Relaxed surfaces of TiTa4N6 (P6322)

Miller indices refer to the conventional cell with roughly a = 5.2 Å, c = 10.2 Å. A slab's termination, or an adsorbate's site, needn't be the most stable one. Unless it was free, the lattice is the bulk crystal's, which may come from another functional.

A (10-12) slab (48 N, 32 Ta and 8 Ti atoms), relaxed in PBEsol:
88
Lattice="5.1554 0 0 0 13.5401 0 0 0 27.6528" pbc="T T F"
N 3.554 6.697 7.511
N 4.136 13.489 7.536
N 3.304 2.958 7.902
Ta 4.262 4.851 7.875
N 4.426 9.705 7.889
Ta 3.444 11.627 7.882
Ti 2.718 1.024 8.32
Ta 5.026 7.742 8.329
N 0.84 5.769 8.379
N 1.731 12.532 8.385
Ta 1.646 3.852 8.881
Ta 0.929 10.606 8.894
N 0.89 1.847 9.027
N 1.712 8.599 9.042
Ti 2.435 6.658 9.205
Ta 0.12 13.459 9.219
N 3.419 4.857 9.684
N 4.312 11.608 9.698
Ta 4.322 2.889 9.893
Ta 3.413 9.656 9.895
N 3.483 0.922 10.094
N 4.251 7.671 10.108
N 0.859 3.794 10.831
N 1.7 10.568 10.824
Ta 1.734 1.819 11.061
Ta 0.856 8.588 11.067
N 1.768 6.67 11.256
N 0.817 13.431 11.262
Ta 2.563 4.766 11.582
Ti 0.019 11.543 11.563
N 3.466 2.865 11.877
N 4.287 9.638 11.87
Ta 4.247 0.869 12.13
Ta 3.492 7.639 12.141
N 4.281 5.644 12.428
N 3.476 12.421 12.418
Ti 5.144 3.782 12.712
Ta 2.592 10.554 12.723
N 0.81 1.865 12.996
N 1.777 8.624 13.017
Ta 0.833 6.695 13.237
Ta 1.752 13.464 13.236
N 1.685 4.721 13.494
N 0.881 11.5 13.489
N 3.459 0.858 14.164
N 4.263 7.637 14.158
Ta 3.411 5.664 14.415
Ta 4.33 12.434 14.417
N 4.355 3.735 14.636
N 3.388 10.493 14.656
Ta 0.014 1.805 14.93
Ti 2.567 8.577 14.94
N 1.703 6.715 15.224
N 0.898 13.477 15.235
Ta 0.914 4.72 15.512
Ta 1.67 11.489 15.523
N 1.709 2.721 15.783
N 0.888 9.494 15.775
Ti 2.597 0.816 16.089
Ta 5.14 7.592 16.071
N 4.346 5.688 16.397
N 3.395 12.468 16.391
Ta 3.434 3.771 16.586
Ta 4.312 10.539 16.592
N 4.277 1.79 16.828
N 3.437 8.565 16.822
N 1.674 4.687 17.545
N 0.905 11.437 17.559
Ta 0.836 2.702 17.758
Ta 1.745 9.469 17.759
N 1.735 0.751 17.955
N 0.841 7.502 17.969
Ti 5.013 5.701 18.447
Ta 2.698 12.44 18.433
N 4.29 3.759 18.611
N 3.467 10.511 18.625
Ta 3.507 1.752 18.759
Ta 4.224 8.507 18.772
Ta 2.448 4.616 19.324
N 3.418 6.589 19.273
Ti 0.14 11.335 19.333
N 4.308 13.367 19.268
Ta 0.866 0.732 19.771
N 1.848 2.653 19.764
Ta 1.684 7.508 19.778
N 0.726 9.4 19.75
N 0.977 5.661 20.142
N 1.558 12.409 20.117

A (11-20) slab (48 N, 32 Ta and 8 Ti atoms), relaxed in PBEsol:
88
Lattice="8.9294 0 0 0 10.1785 0 0 0 26.1208" pbc="T T F"
Ta 2.987 0.017 7.642
Ta 5.942 10.162 7.642
Ta 0 0 7.743
N 1.563 1.295 8.318
N 7.369 1.309 8.309
N 4.456 1.356 8.338
N 4.474 8.823 8.338
N 1.56 8.869 8.309
N 7.367 8.884 8.318
Ti 2.96 2.476 9.345
Ti 5.97 7.702 9.345
Ta 5.963 2.496 9.37
Ta 2.967 7.683 9.37
N 4.462 3.778 9.913
N 4.467 6.401 9.913
Ta 1.421 0.003 10.098
Ta 4.465 0 10.117
N 1.573 3.746 10.081
N 7.371 3.761 10.081
N 1.558 6.417 10.081
N 7.356 6.433 10.081
Ta 7.509 10.176 10.098
Ta 0 5.089 10.722
Ta 3.029 5.08 10.843
Ta 5.9 5.098 10.843
N 2.949 1.303 10.92
N 5.994 1.313 10.938
N 2.935 8.866 10.938
N 5.98 8.875 10.92
N 8.914 1.314 11.022
N 0.016 8.864 11.022
Ta 1.46 2.554 11.793
Ti 7.486 2.572 11.807
Ti 1.443 7.606 11.807
Ta 7.469 7.624 11.793
N 8.921 3.801 12.542
N 0.009 6.378 12.542
N 2.943 3.785 12.615
N 5.999 3.788 12.596
N 2.93 6.391 12.596
N 5.987 6.394 12.615
Ta 3.024 0.001 12.666
Ta 5.905 10.177 12.666
Ta 0 0 12.761
Ta 4.465 5.089 13.359
N 1.535 1.301 13.524
N 7.407 1.304 13.506
Ta 1.441 5.09 13.455
Ta 7.489 5.088 13.455
N 1.522 8.874 13.506
N 7.395 8.877 13.524
N 4.456 1.288 13.579
N 4.473 8.89 13.579
Ti 3.021 2.517 14.313
Ta 5.925 2.535 14.328
Ta 3.004 7.643 14.328
Ti 5.908 7.661 14.313
N 4.449 3.775 15.099
N 4.48 6.403 15.099
N 1.529 3.776 15.183
N 7.414 3.786 15.201
N 1.515 6.393 15.201
N 7.4 6.402 15.183
Ta 7.494 0.009 15.278
Ta 1.435 10.169 15.278
Ta 4.465 0 15.399
N 2.906 1.328 16.039
N 6.038 1.344 16.04
Ta 0 5.089 16.004
Ta 3.044 5.092 16.022
Ta 5.885 5.087 16.022
N 2.891 8.835 16.04
N 6.023 8.85 16.039
N 8.927 1.312 16.208
N 0.002 8.867 16.208
Ta 1.498 2.593 16.751
Ti 7.424 2.613 16.775
Ti 1.505 7.566 16.775
Ta 7.431 7.585 16.751
N 8.92 3.734 17.783
N 2.904 3.78 17.812
N 6.027 3.794 17.803
N 0.009 6.445 17.783
N 2.902 6.384 17.803
N 6.025 6.399 17.812
Ta 4.465 5.089 18.378
Ta 1.477 5.106 18.479
Ta 7.452 5.073 18.479

A (11-22) slab (60 N, 40 Ta and 10 Ti atoms), relaxed in PBEsol:
110
Lattice="8.9294 0 0 0 11.4096 0 0 0 26.6577" pbc="T T F"
N 4.386 1.416 7.628
N 2.87 4.116 7.91
N 6.093 4.084 7.868
N 0.013 9.376 8.471
N 2.896 9.494 8.452
N 6.064 9.488 8.472
Ta 1.424 10.864 8.451
Ta 4.495 10.955 8.461
Ta 7.499 10.979 8.471
Ta 5.905 2.255 8.573
Ti 3.078 2.419 8.702
N 8.924 6.412 8.655
Ti 1.503 7.922 8.862
Ta 7.444 7.916 8.889
Ta 4.474 4.995 8.975
N 2.9 6.51 9.019
N 6.021 6.496 9.016
Ta 7.421 4.93 9.124
Ta 1.503 4.953 9.115
N 2.861 0.372 9.638
N 5.969 0.373 9.73
N 8.921 0.397 9.716
N 4.482 3.014 9.943
N 1.516 2.981 10.016
N 7.394 2.965 10.039
Ta 3.033 9.843 10.642
Ta 0.01 9.827 10.708
Ta 5.908 9.851 10.651
N 1.523 8.287 10.796
N 7.418 8.271 10.816
N 4.479 8.257 10.886
Ta 1.477 1.15 11.02
Ti 7.417 1.124 10.981
Ta 3.01 6.782 11.067
Ti 5.909 6.763 11.066
N 4.475 5.327 11.173
N 7.402 5.319 11.239
Ta 8.928 3.799 11.337
N 1.518 5.315 11.253
Ta 3.019 3.748 11.409
Ta 5.911 3.744 11.394
N 1.536 10.644 11.989
N 7.419 10.643 11.991
N 4.453 10.603 12.069
N 8.913 1.845 12.296
N 2.944 1.797 12.364
N 5.997 1.805 12.35
Ta 1.445 8.693 12.942
Ta 4.468 8.659 13.016
Ta 7.491 8.69 12.954
N 2.934 7.127 13.141
N 5.988 7.134 13.124
N 0.014 7.105 13.175
Ti 1.484 5.645 13.329
Ta 7.438 5.645 13.329
Ti 2.957 11.35 13.329
Ta 5.971 11.35 13.329
N 0.014 4.186 13.483
N 2.934 4.164 13.517
N 5.988 4.157 13.533
Ta 4.468 2.631 13.641
Ta 1.445 2.598 13.716
Ta 7.491 2.601 13.704
N 2.944 9.494 14.294
N 5.997 9.486 14.307
N 8.913 9.446 14.361
N 4.453 0.688 14.589
N 1.536 0.647 14.669
N 7.419 0.648 14.667
Ta 3.019 7.543 15.249
Ta 5.911 7.547 15.263
Ta 8.928 7.492 15.321
N 1.518 5.976 15.404
N 7.402 5.972 15.419
N 4.475 5.964 15.484
Ta 3.01 4.509 15.591
Ti 5.909 4.528 15.591
Ta 1.477 10.141 15.638
Ti 7.417 10.166 15.676
N 4.479 3.033 15.771
N 7.418 3.02 15.842
Ta 0.01 1.464 15.95
N 1.523 3.004 15.862
Ta 3.033 1.448 16.016
Ta 5.908 1.44 16.006
N 1.516 8.31 16.641
N 7.394 8.326 16.619
N 4.482 8.277 16.714
N 5.969 10.917 16.927
N 8.921 10.894 16.941
N 2.861 10.919 17.02
Ta 1.503 6.338 17.543
Ta 7.421 6.361 17.533
N 2.9 4.781 17.639
N 6.021 4.795 17.641
Ta 4.474 6.296 17.683
Ti 1.503 3.368 17.795
Ta 7.444 3.375 17.769
N 8.924 4.879 18.003
Ti 3.078 8.872 17.956
Ta 5.905 9.036 18.085
Ta 4.495 0.335 18.197
Ta 7.499 0.312 18.186
Ta 1.424 0.427 18.206
N 2.896 1.796 18.206
N 6.064 1.803 18.186
N 0.013 1.915 18.187
N 2.87 7.175 18.748
N 6.093 7.206 18.79
N 4.386 9.875 19.029

A (20-23) slab (72 N, 48 Ta and 12 Ti atoms), relaxed in PBEsol with the first 55 atoms held:
132
Lattice="5.1554 0 0 2.5777 24.3681 0 0 0 27.6903" pbc="T T F"
N 4.282 6.559 11.604
Ta 3.412 20.254 11.706
N 1.764 9.599 11.781
N 6.029 12.496 11.84
Ti 2.578 23.222 11.825
Ta 4.245 1.797 11.98
Ti 5.155 4.741 12.136
N 3.451 15.467 12.121
N 4.342 18.364 12.18
Ta 0.834 7.709 12.254
N 6.86 21.404 12.357
N 6.046 24.227 12.528
Ta 4.322 13.548 12.639
N 0.813 2.904 12.696
N 1.687 5.785 12.781
Ta 5.155 16.516 12.757
Ta 6.065 19.46 12.913
N 4.265 8.767 13.045
N 3.391 11.648 13.129
Ta 5.155 22.404 13.068
Ta 1.744 1.004 13.187
N 6.046 14.693 13.298
N 6.86 17.516 13.469
Ta 3.412 6.843 13.571
N 4.342 20.556 13.646
Ti 2.578 9.811 13.69
N 3.451 23.453 13.705
Ta 1.668 12.755 13.845
N 3.451 2.056 13.985
N 4.342 4.953 14.045
Ti 2.578 15.698 14.001
Ta 3.412 18.666 14.119
N 1.704 7.993 14.222
N 6.046 10.816 14.393
Ta 4.322 0.137 14.504
Ta 5.155 3.105 14.622
N 3.391 13.861 14.561
N 4.265 16.742 14.646
Ta 0.91 6.049 14.778
Ta 5.155 8.993 14.933
N 6.842 19.724 14.91
N 5.969 22.605 14.994
Ta 4.322 11.961 15.052
N 0.891 1.282 15.162
N 1.704 4.105 15.334
Ta 5.989 17.8 15.436
N 4.342 7.145 15.511
N 3.451 10.042 15.57
Ti 5.155 20.768 15.555
Ta 4.245 23.712 15.71
Ti 2.578 2.287 15.865
N 6.029 13.013 15.85
N 1.764 15.91 15.909
Ta 3.412 5.255 15.984
N 4.282 18.95 16.086
N 4.062 0.232 7.55
Ta 5.999 22.748 8.134
Ti 2.491 1.095 8.319
N 6.963 20.871 8.417
N 6.114 17.859 8.459
N 4.255 23.723 8.572
N 0.897 2.277 8.77
Ta 6.832 16.078 9.061
Ta 2.438 19 9.129
Ta 5.136 0.422 9.248
Ta 3.465 21.916 9.275
N 1.567 11.204 9.42
N 5.88 14.215 9.354
N 3.407 17.064 9.442
Ta 4.563 3.447 9.563
N 4.271 19.954 9.707
N 3.462 1.564 9.957
Ta 6.022 9.396 9.989
N 6.854 22.994 9.972
Ti 5.283 12.341 10.052
Ti 5.004 18.055 10.138
N 1.838 7.499 10.235
Ta 4.22 15.23 10.187
N 0.891 4.549 10.255
N 4.31 10.374 10.387
Ta 5.964 21.115 10.41
N 3.461 13.278 10.628
Ta 1.774 2.614 10.748
Ta 2.489 5.665 10.92
N 5.987 16.338 10.857
N 6.813 19.188 10.899
Ta 3.516 8.513 11.113
Ta 2.692 11.402 11.094
N 4.25 22.17 11.189
N 0.816 0.712 11.256
Ta 1.741 14.421 11.333
N 3.482 3.751 11.376
N 3.473 21.771 16.311
N 3.398 0.454 16.432
Ta 1.743 11.087 16.354
N 4.262 3.346 16.498
Ta 2.69 14.104 16.591
Ta 3.514 16.979 16.564
N 1.662 6.33 16.785
N 5.992 9.174 16.831
Ta 2.568 19.831 16.912
Ta 6.893 22.92 16.932
N 3.461 12.231 17.063
Ta 0.821 4.401 17.277
N 4.304 15.132 17.309
N 6.985 17.974 17.438
Ta 4.223 10.277 17.5
N 6.026 20.991 17.489
Ti 5.009 7.459 17.552
Ti 5.281 13.16 17.636
N 1.728 2.518 17.741
Ta 6.02 16.101 17.696
N 3.491 24.006 17.699
N 4.279 5.563 17.974
N 3.411 8.449 18.25
N 5.88 11.298 18.336
N 1.565 14.301 18.268
Ta 4.316 22.085 18.266
Ta 2.674 0.751 18.435
Ta 3.485 3.61 18.407
Ta 2.443 6.522 18.557
Ta 1.677 9.436 18.629
N 3.305 20.285 18.697
N 6.029 23.24 18.947
N 4.286 1.82 19.182
N 0.961 7.652 19.229
N 1.833 4.65 19.278
Ta 7.059 21.459 19.406
Ti 2.675 24.308 19.43
Ta 0.855 2.775 19.561
N 1.584 1.011 20.114
N 3.294 22.579 20.083

A (11-21) slab (60 N, 40 Ta and 10 Ti atoms), relaxed in PBEsol with the first 44 atoms held:
110
Lattice="8.9294 0 0 4.4647 10.4998 0 0 0 28.3" pbc="T T F"
N 5.988 8.175 11.725
N 11.861 8.171 11.742
N 8.939 8.156 11.8
N 8.919 2.823 12.128
N 2.942 2.804 12.203
N 5.998 2.808 12.186
Ta 7.441 6.767 12.288
Ti 10.418 6.767 12.288
N 1.533 0.227 12.389
N 4.455 0.212 12.448
N 7.406 0.231 12.373
N 2.932 5.364 12.833
N 8.939 5.379 12.775
N 5.988 5.36 12.85
Ta 4.465 3.891 13.28
Ta 7.485 3.873 13.354
Ta 10.374 3.873 13.354
Ti 2.976 1.201 13.537
Ta 5.953 1.201 13.537
Ta 5.909 9.029 13.721
Ta 11.95 9.029 13.721
Ta 8.929 9.011 13.795
N 7.396 7.538 14.241
N 10.452 7.542 14.224
N 4.475 7.523 14.299
N 4.455 2.19 14.627
N 1.533 2.175 14.685
N 7.406 2.171 14.702
Ta 2.976 6.135 14.787
Ti 5.953 6.135 14.787
N 4.455 10.079 14.946
N 7.406 10.098 14.871
N 10.462 10.094 14.888
N 4.475 4.746 15.274
N 7.396 4.731 15.332
N 10.452 4.727 15.349
Ta 8.929 3.258 15.778
Ta 3.02 3.24 15.852
Ta 5.909 3.24 15.852
Ta 1.488 0.568 16.036
Ti 7.441 0.568 16.036
Ta 7.485 8.397 16.22
Ta 10.374 8.397 16.22
Ta 4.465 8.378 16.293
N 4.426 1.54 7.614
Ta 5.911 2.309 8.72
Ti 3.13 2.383 8.764
Ta 8.911 10.255 8.815
Ta 5.876 10.207 8.883
Ta 11.957 10.257 8.881
N 4.477 8.708 9.195
N 7.35 8.825 9.183
N 10.495 8.828 9.173
N 1.583 3.437 9.702
N 4.492 3.416 9.662
N 7.376 3.426 9.693
N 2.958 0.83 9.907
N 8.916 0.856 9.917
Ti 5.984 7.427 9.906
Ta 11.899 7.403 9.93
N 5.957 0.83 9.973
N 4.461 5.997 10.185
N 7.349 5.998 10.363
N 10.495 5.999 10.372
Ta 8.933 4.553 10.673
Ta 3.02 4.515 10.827
Ta 5.915 4.512 10.815
Ta 1.448 1.843 11.047
Ti 7.497 1.847 11.06
Ta 7.495 9.659 11.226
Ta 10.355 9.662 11.228
Ta 4.468 9.639 11.305
N 2.943 6.905 16.733
N 5.971 6.91 16.72
N 8.937 6.904 16.78
N 8.919 1.566 17.115
N 2.932 1.558 17.21
N 6.001 1.555 17.2
Ta 7.472 5.532 17.244
Ti 10.361 5.544 17.237
N 5.994 9.448 17.411
N 11.866 9.454 17.396
N 8.924 9.405 17.511
N 8.942 4.133 17.739
N 2.951 4.118 17.817
N 5.97 4.108 17.835
Ta 1.43 2.638 18.318
Ta 4.469 2.605 18.283
Ta 7.498 2.64 18.314
Ta 5.959 7.718 18.721
Ta 11.886 7.714 18.698
Ti 7.368 10.348 18.715
Ta 10.455 10.384 18.672
Ta 8.922 7.711 18.86
N 7.349 6.223 19.174
N 10.479 6.226 19.15
N 4.454 6.43 19.511
Ta 2.99 4.906 19.606
Ti 5.957 4.885 19.629
N 4.457 0.914 19.721
N 7.333 8.767 19.731
N 1.537 1 19.79
N 7.401 0.99 19.779
N 10.513 8.751 19.754
N 4.48 3.549 20.344
N 1.579 3.53 20.373
N 7.362 3.521 20.353
Ta 8.928 2.152 20.621
Ta 2.993 2.077 20.699
Ta 5.948 2.111 20.71

A (11-23) slab (60 N, 40 Ta and 10 Ti atoms), relaxed in PBEsol with the first 42 atoms held:
110
Lattice="8.9294 0 0 4.4647 12.7829 0 0 0 25.8891" pbc="T T F"
N 5.998 11.242 11.507
N 11.871 11.253 11.493
N 8.919 11.206 11.555
Ta 8.929 3.044 11.707
Ta 3.02 2.997 11.768
Ta 5.909 2.997 11.768
N 4.475 4.61 11.824
N 7.396 4.574 11.872
N 10.452 4.563 11.886
Ta 2.976 6.079 11.918
Ti 5.953 6.079 11.918
N 4.475 7.547 12.013
N 7.396 7.583 11.965
N 10.452 7.594 11.951
Ta 8.929 9.114 12.13
Ta 5.909 9.16 12.069
Ta 11.95 9.16 12.069
N 2.942 0.904 12.343
N 5.998 0.915 12.329
N 8.919 0.951 12.282
Ti 7.441 11.69 12.945
Ta 10.418 11.69 12.945
N 7.406 9.693 13.546
N 4.455 9.646 13.608
N 10.462 9.683 13.56
Ta 1.444 1.438 13.82
Ta 7.485 1.438 13.82
Ta 4.465 1.484 13.759
N 2.932 3.014 13.924
N 5.988 3.004 13.938
N 8.939 3.051 13.877
Ta 7.441 4.519 13.971
Ti 10.418 4.519 13.971
N 2.932 6.024 14.017
N 5.988 6.035 14.003
N 8.939 5.988 14.065
Ta 7.485 7.6 14.122
Ta 10.374 7.6 14.122
Ta 4.465 7.554 14.182
N 8.919 12.175 14.334
N 5.998 12.138 14.382
N 11.871 12.128 14.396
N 4.4 1.486 7.607
N 4.456 7.701 7.599
N 4.466 10.716 7.734
Ta 3.027 6.213 7.832
Ta 5.875 6.225 7.823
N 7.204 7.721 7.811
N 10.619 7.694 7.81
N 7.36 10.806 7.815
N 10.512 10.806 7.821
Ti 5.964 9.192 7.951
Ta 11.879 9.207 7.969
Ta 5.894 12.151 8.067
Ta 8.953 12.272 8.097
Ta 11.954 12.269 8.104
N 2.837 4.148 8.213
N 6.115 4.129 8.163
Ta 5.919 2.145 8.702
Ti 3.055 2.257 8.812
N 2.895 0.054 9.405
N 5.949 0.046 9.488
N 8.923 0.041 9.48
Ta 4.47 4.624 9.673
N 8.932 6.051 9.65
Ta 7.462 4.591 9.793
Ta 10.391 4.599 9.792
N 2.977 6.176 9.839
N 5.947 6.155 9.847
Ti 10.333 7.538 9.801
Ta 7.52 7.574 9.806
N 6 9.16 9.894
N 11.866 9.151 9.908
N 8.944 9.1 9.953
Ta 7.498 10.723 10.017
Ta 10.361 10.739 10.025
Ta 4.476 10.702 10.085
N 4.472 2.529 10.191
N 1.516 2.492 10.255
N 7.4 2.482 10.266
Ti 7.406 0.506 10.848
Ta 1.489 0.507 10.896
Ta 5.912 10.172 15.073
Ti 11.911 10.219 15.143
N 2.969 8.117 15.612
N 5.962 8.099 15.633
N 8.912 8.038 15.666
Ta 8.913 0.018 15.768
Ta 7.519 12.683 15.816
Ta 10.343 12.664 15.834
Ta 2.989 3.008 15.904
Ti 5.967 2.961 15.913
N 1.59 1.383 16.044
N 7.34 1.367 16.035
N 4.475 1.487 15.983
N 1.551 4.437 16.008
N 7.357 4.421 16.02
Ta 2.96 5.999 16.161
Ta 5.95 5.982 16.172
Ta 8.925 5.894 16.291
N 4.454 10.803 16.258
N 4.454 4.445 16.369
N 7.344 10.663 16.551
N 10.491 10.667 16.587
Ti 7.473 8.407 16.992
Ta 10.328 8.481 16.958
N 7.308 6.595 17.503
N 10.544 6.599 17.527
Ta 8.881 10.891 17.663
N 8.888 9.045 18.275
